Relaxed point defects in BiInWO6 (Pca21)

Each is one defect in a periodic cell, named by the atoms that it adds and removes. Nearby atoms may have rearranged, and its site needn't be the most stable one. Unless it was free, the lattice is the bulk crystal's, which may come from another functional.

One interstitial H atom (Bi16HIn16O96W16, charge +1), loosely relaxed in r2SCAN+rVV10:
145
Lattice="0 0 -10.938 10.4631 0 -5.469 0 -16.1502 0" pbc="T T T"
O 9.935 -10.582 -15.866
O 9.099 -15.776 -15.638
O 9.514 -4.379 -15.069
O 9.106 -8.145 -14.999
O 9.39 -12.866 -14.536
In 8.075 -0.996 -14.337
W 7.889 -12.293 -13.677
Bi 10.419 -9.382 -13.745
Bi 7.804 -6.779 -13.74
O 7.016 -13.919 -13.36
O 9.655 -2.226 -13.38
O 5.756 -5.577 -13.154
O 8.395 -10.584 -13.149
O 9.238 -15.749 -12.897
O 6.668 -0.398 -12.9
O 4.06 -15.811 -12.711
O 6.252 -11.755 -12.285
O 3.999 -8.131 -12.261
O 9.229 -8.147 -12.269
O 6.617 -7.998 -12.257
O 8.832 -4.39 -12.336
O 3.63 -4.344 -12.311
O 3.705 -12.805 -11.806
O 8.912 -12.847 -11.801
O 6.297 -3.287 -11.822
In 5.159 -1.204 -11.671
In 2.376 -15.169 -11.64
In 7.624 -15.117 -11.59
In 10.24 -0.988 -11.594
W 10.427 -12.298 -10.951
Bi 2.694 -9.376 -11.012
Bi 7.917 -9.39 -11.011
Bi 5.301 -6.773 -11
W 7.826 -3.86 -10.967
W 2.607 -3.812 -10.953
W 5.206 -12.276 -10.934
O 0.826 -13.91 -10.622
O 6.032 -13.916 -10.584
O 8.645 -2.221 -10.645
O 3.463 -2.125 -10.63
O 9.948 -10.586 -10.413
O 4.732 -10.546 -10.427
O 7.334 -5.553 -10.411
O 2.089 -5.498 -10.427
O 9.009 -15.776 -10.158
O 1.254 -0.389 -10.181
O 6.312 -0.4 -10.141
O 3.566 -15.318 -9.866
O 1.629 -11.725 -9.562
O 6.879 -11.747 -9.554
O 9.497 -4.38 -9.609
O 4.258 -4.348 -9.599
O 9.102 -8.152 -9.528
O 3.872 -8.136 -9.529
O 1.256 -7.985 -9.531
O 6.487 -8.003 -9.527
H 3.053 -14.753 -9.227
O 9.404 -12.861 -9.074
O 6.793 -3.277 -9.082
O 1.578 -3.247 -9.077
O 4.179 -12.734 -9.044
In 0.206 -15.137 -8.851
In 8.02 -1.025 -8.854
In 5.496 -15.151 -8.771
In 2.764 -1.112 -8.801
Bi 5.184 -9.376 -8.275
Bi 10.425 -9.375 -8.269
Bi 2.572 -6.767 -8.262
Bi 7.802 -6.776 -8.264
W 7.907 -12.286 -8.202
W 2.657 -12.229 -8.192
W 5.289 -3.851 -8.228
W 0.058 -3.842 -8.234
O 1.881 -13.925 -7.944
O 7.047 -13.911 -7.872
O 4.42 -2.238 -7.889
O 9.652 -2.229 -7.915
O 8.408 -10.583 -7.664
O 3.112 -10.513 -7.652
O 5.759 -5.567 -7.706
O 0.544 -5.542 -7.683
O 4.019 -15.803 -7.376
O 9.233 -15.773 -7.43
O 1.378 -0.358 -7.432
O 6.63 -0.381 -7.418
O 0.984 -11.777 -6.853
O 3.589 -4.412 -6.87
O 8.848 -4.388 -6.867
O 6.234 -11.738 -6.825
O 3.997 -8.123 -6.791
O 9.234 -8.143 -6.793
O 1.386 -7.983 -6.789
O 6.615 -8.011 -6.801
O 1.076 -3.286 -6.362
O 6.309 -3.311 -6.352
O 3.689 -12.816 -6.333
O 8.932 -12.849 -6.333
In 2.423 -15.152 -6.085
In 7.659 -15.134 -6.098
In 5.051 -1.023 -6.083
In 10.262 -1.008 -6.12
W 5.206 -12.282 -5.471
W 10.439 -12.289 -5.475
Bi 2.688 -9.368 -5.521
Bi 7.922 -9.389 -5.533
Bi 0.063 -6.76 -5.532
Bi 5.315 -6.767 -5.534
W 2.579 -3.859 -5.51
W 7.827 -3.863 -5.502
O 0.81 -13.932 -5.173
O 6.037 -13.912 -5.159
O 3.44 -2.24 -5.19
O 8.663 -2.23 -5.18
O 7.359 -5.576 -4.961
O 4.707 -10.568 -4.922
O 2.07 -5.55 -4.938
O 1.203 -0.382 -4.708
O 6.464 -0.36 -4.678
O 3.819 -15.775 -4.595
O 1.635 -11.769 -4.111
O 6.864 -11.751 -4.095
O 3.877 -8.12 -4.055
O 1.251 -7.978 -4.052
O 6.491 -8.009 -4.059
O 4.259 -4.427 -4.149
O 4.169 -12.846 -3.591
O 1.561 -3.269 -3.616
O 6.793 -3.33 -3.629
In 0.174 -15.143 -3.393
In 2.776 -1.062 -3.384
In 5.412 -15.151 -3.328
Bi 5.177 -9.384 -2.801
Bi 2.564 -6.746 -2.796
W 5.282 -3.887 -2.794
W 0.047 -3.843 -2.77
W 2.659 -12.284 -2.745
O 4.435 -2.241 -2.514
O 1.814 -13.919 -2.428
O 3.134 -10.559 -2.226
O 0.54 -5.542 -2.212
O 1.372 -0.384 -1.991
O 0.993 -11.749 -1.369
O 1.387 -7.986 -1.325
O 1.11 -3.257 -0.885
Bi 0.067 -6.76 -0.067

One interstitial H atom (Bi16HIn16O96W16, charge -1), loosely relaxed in r2SCAN+rVV10:
145
Lattice="0 0 -10.938 10.4631 0 -5.469 0 -16.1502 0" pbc="T T T"
W 10.424 -12.286 -16.341
O 9.97 -10.523 -15.905
O 9.077 -15.772 -15.637
O 9.091 -8.135 -14.999
O 9.479 -4.394 -15.041
O 9.373 -12.819 -14.624
In 8.06 -1.005 -14.316
Bi 10.396 -9.417 -13.745
Bi 7.795 -6.771 -13.722
W 5.273 -3.854 -13.681
W 7.865 -12.281 -13.628
O 7.024 -13.949 -13.387
O 9.652 -2.233 -13.36
O 8.321 -10.507 -13.242
O 5.765 -5.56 -13.142
O 4.003 -15.776 -12.891
O 9.226 -15.774 -12.902
O 6.62 -0.408 -12.89
O 6.293 -11.769 -12.294
O 3.989 -8.127 -12.262
O 9.216 -8.138 -12.262
O 6.594 -8.011 -12.263
O 3.601 -4.403 -12.305
O 8.824 -4.392 -12.313
O 8.985 -12.769 -11.913
O 3.739 -12.749 -11.894
O 6.299 -3.298 -11.804
In 2.401 -15.163 -11.581
In 7.635 -15.147 -11.588
In 5.028 -1.009 -11.573
In 10.261 -0.992 -11.582
Bi 2.69 -9.411 -11.003
Bi 7.908 -9.415 -11.013
Bi 5.29 -6.764 -10.991
W 5.218 -12.271 -10.92
W 2.579 -3.862 -10.947
W 7.812 -3.851 -10.948
O 0.808 -13.938 -10.664
O 6.029 -13.937 -10.652
O 3.432 -2.238 -10.624
O 8.666 -2.228 -10.63
O 9.932 -10.52 -10.462
O 4.766 -10.515 -10.447
O 2.086 -5.568 -10.404
O 7.325 -5.557 -10.399
O 3.839 -15.776 -10.162
O 9.078 -15.77 -10.17
O 1.222 -0.387 -10.153
O 6.46 -0.382 -10.158
O 1.612 -11.789 -9.567
O 6.883 -11.78 -9.59
O 4.246 -4.399 -9.566
O 9.479 -4.389 -9.577
O 3.863 -8.113 -9.541
O 9.085 -8.146 -9.527
O 1.242 -8.021 -9.517
O 6.481 -7.995 -9.522
O 4.195 -12.782 -9.082
O 9.4 -12.832 -9.144
O 1.547 -3.3 -9.071
O 6.772 -3.287 -9.074
In 5.428 -15.137 -8.856
In 0.197 -15.125 -8.849
In 2.809 -1.001 -8.842
In 8.048 -0.995 -8.846
Bi 5.167 -9.383 -8.265
Bi 10.396 -9.416 -8.28
Bi 2.553 -6.771 -8.261
Bi 7.797 -6.773 -8.256
W 7.918 -12.303 -8.208
W 0.04 -3.858 -8.212
W 5.273 -3.854 -8.211
W 2.637 -12.266 -8.137
O 1.801 -13.928 -7.921
O 7.072 -13.945 -7.942
O 4.411 -2.233 -7.891
O 9.643 -2.236 -7.894
H 5.443 -12.224 -7.675
O 8.324 -10.556 -7.688
O 3.103 -10.481 -7.743
O 0.513 -5.57 -7.669
O 5.767 -5.56 -7.669
O 3.999 -15.765 -7.428
O 9.236 -15.772 -7.433
O 1.384 -0.378 -7.421
O 6.615 -0.378 -7.424
O 6.058 -11.815 -7.021
O 1.06 -11.731 -6.837
O 9.216 -8.155 -6.791
O 3.985 -8.102 -6.802
O 1.375 -8.019 -6.777
O 6.609 -8.006 -6.774
O 3.604 -4.402 -6.835
O 8.828 -4.398 -6.842
O 8.938 -12.79 -6.406
O 3.67 -12.744 -6.396
O 1.078 -3.306 -6.341
O 6.305 -3.297 -6.337
In 2.413 -15.13 -6.118
In 7.645 -15.134 -6.118
In 5.03 -0.995 -6.115
In 10.258 -1 -6.112
Bi 2.705 -9.41 -5.562
Bi 7.901 -9.407 -5.525
Bi 0.06 -6.786 -5.519
Bi 5.294 -6.763 -5.517
W 2.583 -3.859 -5.476
W 7.813 -3.856 -5.479
W 0.016 -12.26 -5.446
O 0.813 -13.933 -5.187
O 6.028 -13.938 -5.239
W 5.109 -12.312 -5.232
O 3.437 -2.233 -5.16
O 8.671 -2.235 -5.159
O 4.82 -10.47 -5.073
O 2.089 -5.567 -4.933
O 7.325 -5.561 -4.929
O 3.852 -15.764 -4.687
O 1.235 -0.381 -4.691
O 6.468 -0.392 -4.69
O 1.522 -11.75 -4.096
O 6.769 -11.814 -4.087
O 3.865 -8.125 -4.064
O 4.246 -4.396 -4.099
O 1.241 -8.025 -4.045
O 6.478 -8.004 -4.042
O 4.055 -12.747 -3.696
O 1.545 -3.295 -3.605
O 6.775 -3.289 -3.605
In 5.456 -15.187 -3.369
In 0.207 -15.141 -3.387
In 2.816 -1.005 -3.379
Bi 5.167 -9.379 -2.796
Bi 2.55 -6.78 -2.789
W 0.039 -3.857 -2.746
W 2.531 -12.239 -2.641
O 1.806 -13.946 -2.423
O 4.409 -2.235 -2.421
O 3.067 -10.477 -2.27
O 0.516 -5.571 -2.21
O 1.386 -0.402 -1.954
O 1.021 -11.764 -1.343
O 1.372 -8.026 -1.311
O 1.073 -3.309 -0.872
Bi 0.057 -6.79 -0.055

One interstitial H atom (Bi16HIn16O96W16, atomic moments summing to 0.9 μB), loosely relaxed in r2SCAN+rVV10:
145
Lattice="0 0 -10.938 10.4631 0 -5.469 0 -16.1502 0" pbc="T T T"
O 9.944 -10.57 -15.877
O 9.084 -15.774 -15.638
O 9.089 -8.137 -14.991
O 9.481 -4.398 -15.04
O 9.404 -12.845 -14.569
In 8.061 -1.009 -14.319
W 7.883 -12.291 -13.685
Bi 10.401 -9.39 -13.732
Bi 7.792 -6.746 -13.731
W 5.275 -3.849 -13.684
O 7.029 -13.932 -13.386
O 9.658 -2.232 -13.362
O 8.345 -10.559 -13.189
O 5.768 -5.559 -13.14
O 4.004 -15.768 -12.898
O 9.226 -15.776 -12.904
O 6.619 -0.395 -12.9
O 6.234 -11.761 -12.329
O 3.987 -8.13 -12.258
O 9.215 -8.138 -12.257
O 6.594 -8.001 -12.268
O 3.602 -4.402 -12.308
O 8.826 -4.394 -12.313
O 3.696 -12.805 -11.839
O 8.935 -12.829 -11.839
O 6.302 -3.293 -11.807
In 2.411 -15.159 -11.582
In 7.642 -15.151 -11.59
In 5.03 -1.006 -11.58
In 10.272 -0.989 -11.584
W 5.204 -12.283 -10.963
W 10.435 -12.275 -10.957
Bi 2.683 -9.391 -10.993
Bi 7.901 -9.388 -11.002
Bi 5.289 -6.747 -10.995
W 2.58 -3.857 -10.95
W 7.813 -3.848 -10.95
O 0.812 -13.916 -10.648
O 6.029 -13.922 -10.649
O 3.433 -2.236 -10.628
O 8.671 -2.229 -10.633
O 4.74 -10.562 -10.423
O 9.911 -10.564 -10.433
O 2.084 -5.569 -10.407
O 7.32 -5.559 -10.402
O 3.848 -15.776 -10.166
O 9.085 -15.767 -10.171
O 1.233 -0.374 -10.164
O 6.47 -0.375 -10.17
O 1.648 -11.769 -9.564
O 6.908 -11.77 -9.616
O 4.246 -4.4 -9.569
O 9.478 -4.394 -9.576
O 3.859 -8.119 -9.533
O 9.084 -8.146 -9.523
O 1.238 -8.007 -9.519
O 6.478 -7.988 -9.526
O 9.432 -12.842 -9.088
O 1.548 -3.299 -9.073
O 6.774 -3.286 -9.077
O 4.211 -12.81 -9.045
In 5.435 -15.153 -8.856
In 8.052 -0.996 -8.851
In 0.199 -15.14 -8.85
In 2.813 -0.999 -8.844
Bi 5.169 -9.36 -8.253
Bi 10.399 -9.386 -8.266
Bi 2.55 -6.753 -8.268
Bi 7.791 -6.754 -8.264
W 2.658 -12.282 -8.171
W 7.916 -12.302 -8.242
W 0.043 -3.856 -8.214
W 5.273 -3.852 -8.215
O 1.787 -13.91 -7.926
O 7.079 -13.937 -7.946
O 4.413 -2.233 -7.894
O 9.646 -2.235 -7.896
H 5.408 -12.238 -7.732
O 8.327 -10.592 -7.65
O 3.124 -10.534 -7.692
O 0.519 -5.571 -7.666
O 5.767 -5.563 -7.672
O 4.001 -15.768 -7.434
O 9.235 -15.774 -7.434
O 1.388 -0.359 -7.426
O 6.614 -0.375 -7.434
O 6.01 -11.827 -7.062
O 1.003 -11.733 -6.845
O 9.214 -8.151 -6.786
O 3.983 -8.104 -6.795
O 1.373 -8.009 -6.781
O 6.604 -7.996 -6.78
O 3.606 -4.404 -6.836
O 8.83 -4.403 -6.843
O 3.607 -12.823 -6.354
O 8.913 -12.833 -6.35
O 1.079 -3.303 -6.342
O 6.308 -3.299 -6.341
In 2.431 -15.11 -6.118
In 7.648 -15.146 -6.119
In 5.031 -0.996 -6.118
In 10.265 -1 -6.116
W 10.41 -12.295 -5.455
Bi 2.697 -9.385 -5.546
Bi 7.895 -9.378 -5.517
Bi 0.062 -6.764 -5.526
Bi 5.293 -6.739 -5.525
W 2.584 -3.856 -5.478
W 7.816 -3.854 -5.482
W 5.103 -12.32 -5.295
O 0.822 -13.9 -5.171
O 6.045 -13.927 -5.231
O 3.436 -2.233 -5.162
O 8.676 -2.237 -5.163
O 4.806 -10.5 -5.05
O 2.089 -5.569 -4.933
O 7.324 -5.563 -4.929
O 3.863 -15.768 -4.693
O 1.246 -0.357 -4.7
O 6.477 -0.394 -4.701
O 6.829 -11.797 -4.11
O 1.551 -11.717 -4.082
O 3.862 -8.122 -4.058
O 4.248 -4.397 -4.1
O 1.24 -8.012 -4.045
O 6.476 -7.988 -4.047
O 4.076 -12.775 -3.659
O 1.545 -3.294 -3.608
O 6.778 -3.288 -3.607
In 5.461 -15.194 -3.379
In 0.204 -15.143 -3.385
In 2.819 -0.998 -3.385
Bi 5.177 -9.35 -2.79
Bi 2.549 -6.756 -2.792
W 2.566 -12.253 -2.701
W 0.04 -3.854 -2.749
O 1.796 -13.92 -2.414
O 4.413 -2.232 -2.425
O 3.099 -10.531 -2.224
O 0.521 -5.571 -2.208
O 1.387 -0.383 -1.964
O 0.988 -11.754 -1.356
O 1.367 -8.017 -1.318
O 1.074 -3.304 -0.874
Bi 0.057 -6.768 -0.06
